Relaxed surfaces of Sc2GaTe (P63/mmc)

Miller indices refer to the conventional cell with roughly a = 3.9 Å, c = 14.3 Å. A slab's termination, or an adsorbate's site, needn't be the most stable one. Unless it was free, the lattice is the bulk crystal's, which may come from another functional.

A (0001) slab (4 Ga, 8 Sc and 4 Te atoms), relaxed in r2SCAN+rVV10:
16
Lattice="3.8682 0 0 0 6.7 0 0 0 29.4183" pbc="T T F"
Te 0 0.06 7.465
Sc 1.934 5.743 9.282
Sc 0 2.089 9.406
Ga 0 4.378 10.982
Ga 1.934 1.218 11.158
Sc 1.934 5.578 12.76
Sc 0 2.228 12.909
Te 1.934 3.397 14.731
Te 0 6.653 14.687
Sc 1.934 1.122 16.509
Sc 0 4.472 16.658
Ga 0 2.132 18.261
Ga 1.934 5.672 18.437
Sc 1.934 1.261 20.013
Sc 0 4.307 20.136
Te 1.934 3.29 21.953

A (10-10) slab (8 Ga, 16 Sc and 8 Te atoms), relaxed in r2SCAN+rVV10 with the first 16 atoms held:
32
Lattice="3.8682 0 0 0 14.5183 0 0 0 29.4166" pbc="T T F"
Sc 1.934 1.885 11.917
Sc 1.934 5.374 11.917
Ga 1.934 10.889 11.917
Te 0 0 13.033
Te 0 7.259 13.033
Ga 1.934 3.63 14.15
Sc 1.934 9.144 14.15
Sc 1.934 12.633 14.15
Sc 0 1.885 15.267
Sc 0 5.374 15.267
Ga 0 10.889 15.267
Te 1.934 0 16.383
Te 1.934 7.259 16.383
Ga 0 3.63 17.5
Sc 0 9.144 17.5
Sc 0 12.633 17.5
Sc 0 1.723 9.08
Sc 0 5.536 9.08
Ga 1.934 3.63 9.331
Te 1.934 7.635 9.359
Te 1.934 14.143 9.359
Sc 0 9.159 10.916
Sc 0 12.618 10.916
Ga 0 3.63 11.082
Ga 1.934 10.889 18.335
Sc 1.934 1.9 18.501
Sc 1.934 5.359 18.501
Te 0 0.375 20.058
Te 0 6.884 20.058
Ga 0 10.889 20.086
Sc 1.934 8.982 20.337
Sc 1.934 12.795 20.337

A (10-12) slab (8 Ga, 16 Sc and 8 Te atoms), relaxed in r2SCAN+rVV10 with the first 14 atoms held:
32
Lattice="3.8682 0 0 0 15.9897 0 0 0 26.5011" pbc="T T F"
Ga 1.934 0.02 11.223
Sc 0 13.958 11.506
Te 0 3.784 11.73
Te 1.934 11.779 11.73
Sc 0 9.599 11.954
Ga 1.934 7.547 12.237
Sc 0 1.137 12.968
Sc 1.934 5.027 13.533
Ga 0 14.606 14.264
Sc 1.934 12.554 14.547
Te 1.934 2.38 14.771
Te 0 10.375 14.771
Sc 1.934 8.196 14.996
Ga 0 6.144 15.278
Sc 1.934 7.804 7.988
Te 0 12.961 8.109
Te 1.934 5.103 8.5
Sc 1.934 14.967 8.698
Sc 1.934 11.017 8.987
Ga 0 9.076 9.205
Ga 0 0.639 9.663
Sc 1.934 2.599 10.013
Sc 0 6.371 10.434
Sc 1.934 15.782 16.067
Sc 0 3.565 16.488
Ga 1.934 5.525 16.838
Ga 1.934 13.078 17.296
Sc 0 11.137 17.514
Sc 0 7.187 17.803
Te 0 1.061 18.001
Te 1.934 9.193 18.392
Sc 0 14.35 18.514

A (10-16) slab (24 Ga, 48 Sc and 24 Te atoms), relaxed in r2SCAN+rVV10 with the first 40 atoms held:
96
Lattice="3.8682 0 0 0 49.5898 0 0 0 26.4489" pbc="T T F"
Ga 1.934 1.22 11.046
Ga 1.934 26.015 11.046
Sc 1.934 4.052 11.153
Sc 1.934 28.847 11.153
Te 1.934 6.966 11.373
Te 0 19.364 11.373
Te 1.934 31.761 11.373
Te 0 44.159 11.373
Sc 1.934 9.88 11.593
Sc 1.934 34.675 11.593
Ga 1.934 12.712 11.7
Ga 1.934 37.507 11.7
Sc 1.934 21.372 12.247
Sc 1.934 46.167 12.247
Sc 0 14.639 12.46
Sc 0 39.434 12.46
Ga 0 23.299 13.008
Ga 0 48.094 13.008
Sc 0 1.336 13.114
Sc 0 26.131 13.114
Te 0 4.251 13.335
Te 1.934 16.648 13.335
Te 0 29.045 13.335
Te 1.934 41.443 13.335
Sc 0 7.165 13.555
Sc 0 31.96 13.555
Ga 0 9.997 13.662
Ga 0 34.792 13.662
Sc 0 18.657 14.209
Sc 0 43.452 14.209
Sc 1.934 11.923 14.422
Sc 1.934 36.718 14.422
Ga 1.934 20.584 14.969
Ga 1.934 45.379 14.969
Sc 1.934 23.416 15.076
Sc 1.934 48.211 15.076
Te 1.934 1.535 15.296
Te 0 13.932 15.296
Te 1.934 26.33 15.296
Te 0 38.727 15.296
Te 0 0.222 7.323
Te 0 25.017 7.323
Te 1.934 13.635 7.734
Te 1.934 38.43 7.734
Ga 1.934 17.945 7.915
Ga 1.934 42.74 7.915
Sc 1.934 1.971 8.307
Sc 1.934 26.766 8.307
Sc 0 15.874 8.415
Sc 0 40.668 8.415
Sc 0 19.836 8.604
Sc 0 44.631 8.604
Ga 0 3.889 9.159
Ga 0 28.684 9.159
Te 0 9.628 9.303
Te 1.934 22.002 9.256
Te 0 34.422 9.303
Te 1.934 46.796 9.256
Sc 0 6.686 9.387
Sc 0 31.481 9.387
Sc 0 12.443 9.642
Sc 0 37.238 9.642
Sc 0 24.052 10.043
Sc 0 48.846 10.043
Ga 1.934 14.739 10.274
Ga 1.934 39.534 10.274
Sc 1.934 17.453 10.567
Sc 1.934 42.248 10.567
Ga 1.934 8.815 14.852
Ga 1.934 33.61 14.852
Sc 1.934 4.375 15.435
Sc 1.934 29.17 15.435
Sc 1.934 15.843 15.989
Sc 1.934 40.638 15.989
Sc 0 9.96 16.541
Sc 0 34.755 16.541
Sc 0 21.254 16.838
Sc 0 46.048 16.838
Sc 1.934 7.114 17.04
Sc 1.934 18.733 17.041
Sc 1.934 31.909 17.04
Sc 1.934 43.528 17.041
Sc 0 2.123 17.264
Ga 0 5.088 17.261
Sc 0 26.918 17.264
Ga 0 29.883 17.261
Te 0 23.934 17.443
Te 0 48.729 17.443
Ga 0 16.992 17.789
Ga 0 41.787 17.789
Te 1.934 11.603 17.934
Te 1.934 36.398 17.934
Sc 0 13.828 18.179
Sc 0 38.623 18.179
Ga 1.934 15.729 18.75
Ga 1.934 40.524 18.75

A (20-23) slab (14 Ga, 28 Sc and 14 Te atoms), relaxed in r2SCAN+rVV10 with the first 19 atoms held:
56
Lattice="3.8682 0 0 1.9341 30.7267 0 0 0 26.2439" pbc="T T F"
Sc 3.868 30.682 11.1
Te 1.934 28.535 11.539
Sc 3.868 26.389 11.978
Sc 1.934 3.253 12.242
Ga 1.934 16.784 12.199
Te 3.868 20.58 12.33
Sc 3.868 7.18 12.419
Ga 1.934 24.375 12.462
Sc 3.868 14.771 12.683
Te 1.934 12.624 13.122
Sc 3.868 10.478 13.561
Ga 1.934 0.873 13.781
Sc 3.868 18.068 13.824
Te 3.868 4.668 13.913
Ga 1.934 8.464 14.045
Sc 1.934 21.996 14.002
Sc 1.934 29.586 14.266
Te 3.868 27.44 14.705
Sc 1.934 25.293 15.144
Te 3.868 6.853 7.467
Te 3.868 29.398 7.891
Sc 1.934 24.198 8.201
Sc 3.868 0.734 8.259
Sc 1.934 27.505 8.898
Te 1.934 21.564 8.985
Ga 1.934 2.466 9.098
Sc 3.868 4.489 9.163
Sc 1.934 8.081 9.166
Ga 3.868 25.582 9.302
Te 3.868 13.371 9.481
Sc 1.934 15.445 9.808
Sc 1.934 11.463 10.487
Ga 3.868 17.225 10.587
Ga 3.868 1.973 10.723
Sc 1.934 19.232 10.747
Te 1.934 5.793 10.821
Ga 3.868 9.481 10.822
Sc 3.868 23.009 10.783
Ga 3.868 15.535 15.365
Ga 3.868 23.397 15.36
Sc 3.868 2.221 15.463
Sc 1.934 6.01 15.508
Ga 3.868 8 15.647
Te 1.934 19.34 15.616
Sc 1.934 13.595 15.781
Sc 1.934 9.739 16.463
Sc 1.934 16.739 16.66
Sc 3.868 21.05 16.792
Te 3.868 11.778 16.875
Ga 1.934 30.388 16.948
Ga 1.934 22.91 17.026
Te 1.934 3.677 17.263
Sc 3.868 28.474 17.356
Sc 3.868 24.606 17.875
Sc 1.934 1.04 18.046
Te 1.934 26.629 18.443

A (11-28) slab (16 Ga, 32 Sc and 16 Te atoms), relaxed in r2SCAN+rVV10 with the first 24 atoms held:
64
Lattice="6.7 0 0 0 21.2177 0 0 0 25.4874" pbc="T T F"
Te 3.35 0.736 11.42
Ga 1.117 6.04 11.42
Sc 2.233 8.644 11.369
Te 3.35 11.345 11.42
Ga 5.583 16.649 11.42
Sc 4.467 19.253 11.369
Sc 2.233 3.436 11.471
Sc 4.467 14.045 11.471
Ga 4.467 4.63 12.744
Sc 5.583 7.234 12.693
Te 0 9.934 12.744
Ga 2.233 15.239 12.744
Sc 1.117 17.843 12.693
Te 0 20.543 12.744
Sc 5.583 2.026 12.795
Sc 1.117 12.634 12.795
Sc 2.233 5.824 14.016
Sc 4.467 16.432 14.016
Sc 2.233 0.615 14.118
Ga 1.117 3.219 14.067
Te 3.35 8.524 14.067
Sc 4.467 11.224 14.118
Ga 5.583 13.828 14.067
Te 3.35 19.133 14.067
Te 0.017 5.102 7.24
Sc 5.62 7.533 7.826
Ga 3.387 8.927 8.406
Te 3.151 14.192 8.575
Sc 5.728 18.708 8.586
Te 3.34 3.46 8.677
Ga 3.135 19.365 8.687
Sc 2.191 6.139 8.751
Ga 1.007 8.898 8.837
Sc 4.482 0.639 8.905
Sc 2.162 11.449 8.922
Sc 3.518 16.684 9.808
Te 6.513 12.653 9.917
Te 0.015 2.146 10.009
Sc 5.569 4.738 9.982
Ga 1.233 18.03 9.986
Sc 5.538 9.939 10.115
Sc 1.059 20.726 10.141
Ga 4.298 7.241 10.24
Sc 0.924 15.201 10.303
Ga 3.097 13.578 14.408
Ga 3.642 2.958 14.522
Sc 1.217 15.372 15.229
Sc 5.744 20.283 15.306
Sc 1.101 9.747 15.411
Sc 5.433 4.808 15.493
Te 0.038 7.194 15.512
Te 6.524 17.674 15.601
Sc 5.777 1.94 16.109
Sc 1.029 12.617 16.092
Ga 1.134 0.271 16.609
Sc 4.421 8.505 16.629
Sc 2.117 18.915 16.553
Sc 2.034 3.283 16.739
Sc 4.421 13.666 16.749
Ga 5.617 11.052 16.781
Ga 3.151 11.051 16.922
Te 3.188 5.917 16.98
Te 3.254 16.315 17.11
Te 6.307 3.774 18.111

A (10-13) slab (16 Ga, 32 Sc and 16 Te atoms), relaxed in r2SCAN+rVV10 with the first 18 atoms held:
64
Lattice="7.7365 0 0 1.9341 17.6574 0 0 0 25.9177" pbc="T T F"
Te 3.868 5.969 11.582
Te 7.736 5.969 11.582
Sc 3.868 3.148 12.345
Sc 7.736 3.148 12.345
Ga 1.934 9.589 12.729
Ga 5.802 9.589 12.729
Sc 3.868 11.659 12.804
Sc 7.736 11.659 12.804
Te 1.934 13.844 12.959
Te 5.802 13.844 12.959
Sc 3.868 16.029 13.114
Sc 7.736 16.029 13.114
Ga 3.868 0.442 13.188
Ga 7.736 0.442 13.188
Sc 1.934 6.883 13.573
Sc 5.802 6.883 13.573
Te 1.934 4.062 14.336
Te 5.802 4.062 14.336
Te 1.933 17.452 6.924
Sc 1.832 1.645 7.876
Sc 5.904 1.648 7.872
Te 1.934 7.805 8.647
Te 5.803 7.806 8.656
Sc 1.935 10.563 8.652
Sc 5.8 10.562 8.684
Ga 3.868 3.043 9.033
Ga 7.737 3.173 9.118
Sc 1.937 5.029 9.703
Sc 5.799 5.028 9.705
Ga 3.855 11.709 10.01
Ga 7.749 11.708 10.008
Te 3.896 15.788 10.009
Te 7.708 15.787 10.011
Sc 5.801 13.642 10.144
Sc 1.934 13.674 10.131
Sc 7.735 0.227 10.251
Sc 3.869 0.27 10.4
Ga 1.922 2.271 10.573
Ga 5.815 2.267 10.57
Sc 3.861 8.743 10.762
Sc 7.744 8.741 10.764
Sc 1.942 1.288 15.155
Sc 5.795 1.29 15.153
Ga 3.881 7.76 15.345
Ga 7.724 7.763 15.347
Sc 1.934 9.76 15.517
Sc 5.803 9.803 15.667
Sc 1.935 14.046 15.773
Sc 5.802 14.014 15.787
Te 3.84 11.9 15.908
Te 7.765 11.901 15.907
Ga 3.882 15.979 15.907
Ga 7.724 15.98 15.909
Sc 3.865 5.002 16.215
Sc 7.74 5.003 16.212
Ga 5.802 6.858 16.799
Ga 1.935 6.987 16.884
Sc 1.936 17.126 17.234
Te 3.868 2.226 17.271
Te 7.736 2.225 17.262
Sc 5.801 17.125 17.265
Sc 3.971 8.386 18.042
Sc 7.635 8.382 18.046
Te 5.804 10.236 18.994

A (11-28) slab (16 Ga, 32 Sc and 16 Te atoms), relaxed in r2SCAN+rVV10 with the first 24 atoms held:
64
Lattice="6.7 0 0 0 21.2177 0 0 0 25.4874" pbc="T T F"
Sc 5.583 4.413 11.42
Sc 1.117 15.022 11.42
Ga 4.467 1.809 11.471
Te 0 7.113 11.471
Sc 1.117 9.814 11.523
Ga 2.233 12.418 11.471
Te 0 17.722 11.471
Sc 5.583 20.422 11.523
Sc 2.233 3.003 12.744
Sc 4.467 13.612 12.744
Ga 1.117 0.398 12.795
Te 3.35 5.703 12.795
Sc 4.467 8.403 12.846
Ga 5.583 11.007 12.795
Te 3.35 16.312 12.795
Sc 2.233 19.012 12.846
Sc 5.583 1.592 14.067
Te 0 4.292 14.118
Ga 2.233 9.597 14.118
Sc 1.117 12.201 14.067
Te 0 14.901 14.118
Ga 4.467 20.206 14.118
Sc 1.117 6.993 14.169
Sc 5.583 17.602 14.169
Te 3.283 11.332 7.193
Te 3.615 1.351 7.425
Ga 1.317 6.152 7.609
Sc 2.097 8.702 7.72
Sc 4.445 13.782 7.951
Ga 6.64 15.289 8.44
Sc 3.585 3.894 8.502
Ga 6.394 4.511 8.642
Te 0.171 20.412 8.642
Te 6.597 10.014 8.718
Sc 5.745 7.172 8.817
Sc 1.184 12.638 8.796
Ga 2.367 15.253 8.816
Sc 1.234 17.771 8.974
Sc 5.886 1.737 9.128
Sc 2.398 0.593 9.973
Sc 4.383 11.183 10.131
Sc 4.498 16.358 10.141
Te 3.465 19.111 10.079
Ga 1.341 3.271 10.16
Sc 2.136 5.922 10.218
Te 3.403 8.512 10.167
Ga 5.768 13.606 10.346
Sc 2.405 0.528 15.189
Sc 4.403 10.92 15.328
Sc 4.594 5.615 15.364
Sc 2.329 16.285 15.414
Ga 5.27 8.191 15.454
Te 3.187 13.506 15.563
Te 3.543 3.014 15.744
Ga 2.66 19.006 15.683
Sc 6.653 19.888 15.857
Sc 0.62 9.666 16.306
Sc 1.139 4.217 16.626
Sc 2.877 7.871 16.63
Sc 5.352 14.911 16.553
Ga 4.494 17.493 16.645
Te 0.164 1.355 16.877
Ga 0.268 6.85 16.936
Te 6.486 12.227 17.023

A (10-17) slab (24 Ga, 48 Sc and 24 Te atoms), relaxed in r2SCAN+rVV10 with the first 38 atoms held:
96
Lattice="3.8682 0 0 0 55.1608 0 0 0 25.3475" pbc="T T F"
Sc 0 8.549 10.844
Sc 1.934 36.129 10.844
Te 1.934 25.705 10.977
Te 0 53.285 10.977
Sc 1.934 15.281 11.11
Sc 0 42.861 11.11
Sc 0 1.016 11.404
Sc 1.934 28.596 11.404
Ga 0 3.833 11.712
Ga 1.934 31.413 11.712
Te 1.934 10.491 11.859
Te 0 38.071 11.859
Ga 0 17.148 12.006
Ga 1.934 44.729 12.006
Sc 0 19.966 12.313
Sc 1.934 47.546 12.313
Sc 1.934 5.701 12.607
Sc 0 33.281 12.607
Te 0 22.857 12.74
Te 1.934 50.437 12.74
Sc 0 12.432 12.873
Sc 1.934 40.013 12.873
Sc 0 25.748 13.167
Sc 1.934 53.328 13.167
Ga 1.934 0.985 13.475
Ga 0 28.565 13.475
Te 0 7.642 13.622
Te 1.934 35.223 13.622
Ga 1.934 14.3 13.769
Ga 0 41.881 13.769
Sc 1.934 17.117 14.077
Sc 0 44.698 14.077
Sc 0 2.853 14.371
Sc 1.934 30.433 14.371
Te 1.934 20.008 14.504
Te 0 47.589 14.504
Sc 1.934 9.584 14.637
Sc 0 37.164 14.637
Te 0 4.981 7.793
Te 1.934 32.56 7.794
Te 1.934 16.033 7.96
Te 0 43.613 7.962
Ga 0.001 9.333 8.279
Ga 1.934 36.913 8.28
Sc 1.934 7.186 8.605
Sc 0 34.766 8.606
Ga 0 22.351 8.751
Ga 1.934 49.931 8.751
Sc 1.934 20.325 8.856
Sc 0 47.904 8.856
Sc 0 25.438 9
Sc 1.934 53.018 8.999
Te 1.934 0.86 9.092
Te 0 28.44 9.091
Sc 1.933 11.184 9.156
Sc 0 17.515 9.202
Sc 0 38.764 9.156
Sc 1.934 45.095 9.203
Sc 1.934 3.648 9.629
Sc 0 31.227 9.63
Te 0 13.297 10.026
Te 1.934 40.877 10.025
Ga 0 5.895 10.379
Ga 1.934 33.475 10.38
Sc 1.934 22.899 10.647
Sc 0 50.48 10.646
Ga 1.934 18.504 11.002
Ga 0 46.085 11.003
Ga 1.934 27.21 14.478
Ga 0 54.79 14.478
Sc 1.934 22.812 14.835
Sc 0 50.392 14.835
Ga 1.934 12.347 15.389
Ga 0 39.927 15.389
Te 1.934 4.836 15.459
Te 0 32.416 15.459
Sc 0 14.461 15.742
Sc 1.934 42.042 15.742
Sc 1.934 0.615 16.28
Sc 0 6.933 16.326
Sc 0 28.195 16.28
Sc 1.934 34.513 16.326
Te 0 17.236 16.4
Te 1.934 44.816 16.4
Sc 0 20.269 16.484
Sc 1.934 47.849 16.484
Sc 1.934 25.385 16.62
Sc 0 52.965 16.62
Ga 0 23.356 16.733
Ga 1.934 50.936 16.733
Sc 0 10.874 16.797
Sc 1.934 38.454 16.797
Ga 1.934 8.78 17.211
Ga 0 36.36 17.211
Te 0 2.105 17.513
Te 1.934 29.685 17.513

A (10-17) slab (24 Ga, 48 Sc and 24 Te atoms), relaxed in r2SCAN+rVV10 with the first 36 atoms held:
96
Lattice="7.7365 0 0 1.9341 27.5804 0 0 0 25.4806" pbc="T T F"
Sc 1.934 0.004 10.977
Sc 5.802 0.004 10.977
Te 3.868 17.16 11.11
Te 7.736 17.16 11.11
Sc 3.868 6.736 11.243
Sc 7.736 6.736 11.243
Sc 3.868 20.051 11.537
Sc 7.736 20.051 11.537
Ga 3.868 22.869 11.845
Ga 7.736 22.869 11.845
Te 3.868 1.946 11.992
Te 7.736 1.946 11.992
Ga 1.934 8.604 12.139
Ga 5.802 8.604 12.139
Sc 1.934 11.421 12.446
Sc 5.802 11.421 12.446
Sc 1.934 24.736 12.74
Sc 5.802 24.736 12.74
Te 1.934 14.312 12.873
Te 5.802 14.312 12.873
Sc 1.934 3.888 13.006
Sc 5.802 3.888 13.006
Sc 1.934 17.203 13.3
Sc 5.802 17.203 13.3
Ga 1.934 20.02 13.608
Ga 5.802 20.02 13.608
Te 3.868 26.678 13.755
Te 7.736 26.678 13.755
Ga 3.868 5.755 13.902
Ga 7.736 5.755 13.902
Sc 3.868 8.573 14.21
Sc 7.736 8.573 14.21
Sc 3.868 21.888 14.504
Sc 7.736 21.888 14.504
Te 3.868 11.464 14.637
Te 7.736 11.464 14.637
Te 4.202 9.24 7.073
Te 8.05 9.482 7.548
Te 7.696 22.874 7.459
Te 3.84 23.248 7.462
Sc 6.663 14.056 7.936
Ga 4.063 15.004 7.979
Ga 1.581 1.152 8.14
Sc 3.678 25.944 8.132
Sc 7.755 25.52 8.172
Ga 7.007 0.418 8.435
Sc 3.686 11.72 8.526
Ga 1.824 13.955 8.66
Sc 4.109 0.851 8.752
Sc 2.349 8.393 9.041
Sc 1.963 16.798 9.02
Sc 5.725 17.027 9.053
Te 1.939 19.861 9.298
Te 5.788 19.97 9.335
Sc 7.849 3.072 9.419
Sc 5.844 9.33 9.361
Sc 8.42 11.477 9.491
Sc 1.936 22.752 9.528
Te 1.95 5.356 9.614
Sc 5.751 22.876 9.56
Ga 5.944 12.294 9.863
Ga 5.763 25.88 10.008
Te 5.777 4.93 10.094
Ga 1.874 25.633 10.182
Sc 3.911 14.229 10.707
Sc 7.761 14.315 10.776
Ga 3.723 9.917 10.945
Ga 3.889 18.776 14.567
Sc 3.865 0.982 14.7
Sc 7.743 0.99 14.714
Sc 3.797 14.229 15.037
Sc 7.479 14.341 15.165
Ga 3.828 3.741 15.45
Ga 7.77 3.745 15.454
Ga 7.531 17.176 15.608
Te 1.964 23.864 15.632
Te 5.775 23.822 15.673
Sc 5.799 5.78 15.841
Sc 1.939 5.887 15.849
Ga 1.897 15.888 16.157
Sc 5.965 19.526 16.377
Te 5.801 8.501 16.528
Te 1.934 8.667 16.533
Sc 4.733 16.722 16.475
Sc 1.94 18.985 16.484
Sc 3.866 25.985 16.467
Sc 7.738 25.956 16.467
Sc 5.786 11.376 16.632
Sc 1.953 11.606 16.627
Sc 1.934 2.283 16.895
Sc 5.798 2.312 16.87
Ga 5.459 13.978 17.107
Ga 3.886 0.239 17.31
Ga 7.715 0.24 17.312
Te 8.022 21.015 17.42
Te 4.084 18.689 18.399

A (11-24) slab (14 Ga, 28 Sc and 14 Te atoms), relaxed in r2SCAN+rVV10 with the first 20 atoms held:
56
Lattice="6.7 0 0 0 16.451 0 0 0 26.7823" pbc="T T F"
Te 3.35 3.678 11.684
Ga 4.467 7.79 11.684
Te 3.35 11.903 11.684
Ga 2.233 16.016 11.684
Sc 4.467 1.105 12.505
Sc 2.233 9.33 12.505
Sc 5.583 5.341 12.571
Sc 1.117 13.567 12.571
Te 0 2.768 13.391
Ga 1.117 6.881 13.391
Te 0 10.994 13.391
Ga 5.583 15.106 13.391
Sc 1.117 0.195 14.212
Sc 5.583 8.421 14.212
Sc 2.233 4.432 14.278
Sc 4.467 12.657 14.278
Te 3.35 1.859 15.098
Ga 4.467 5.971 15.098
Te 3.35 10.084 15.098
Ga 2.233 14.197 15.098
Te 3.559 5.225 7.754
Sc 2.095 7.581 7.812
Te 3.141 13.451 7.754
Sc 4.605 15.806 7.812
Sc 4.602 2.938 9.269
Sc 5.436 6.939 9.264
Sc 2.098 11.163 9.269
Sc 1.264 15.165 9.264
Ga 3.196 0.622 9.585
Ga 3.504 8.848 9.585
Te 0.151 4.557 9.819
Te 6.549 12.782 9.819
Ga 5.83 0.485 9.878
Ga 0.87 8.711 9.878
Sc 2.292 6.263 10.755
Sc 4.408 14.488 10.755
Sc 1.154 2.035 10.864
Sc 5.546 10.26 10.864
Sc 5.546 3.502 15.919
Sc 1.154 11.727 15.919
Sc 2.292 7.499 16.027
Sc 4.408 15.725 16.027
Ga 0.87 5.051 16.904
Ga 5.83 13.276 16.904
Te 6.549 0.98 16.963
Te 0.151 9.205 16.963
Ga 3.504 4.914 17.198
Ga 3.196 13.139 17.198
Sc 2.098 2.598 17.513
Sc 5.436 6.822 17.518
Sc 4.602 10.824 17.513
Sc 1.264 15.048 17.518
Te 3.141 0.311 19.028
Sc 2.095 6.181 18.97
Te 3.559 8.536 19.028
Sc 4.605 14.406 18.97
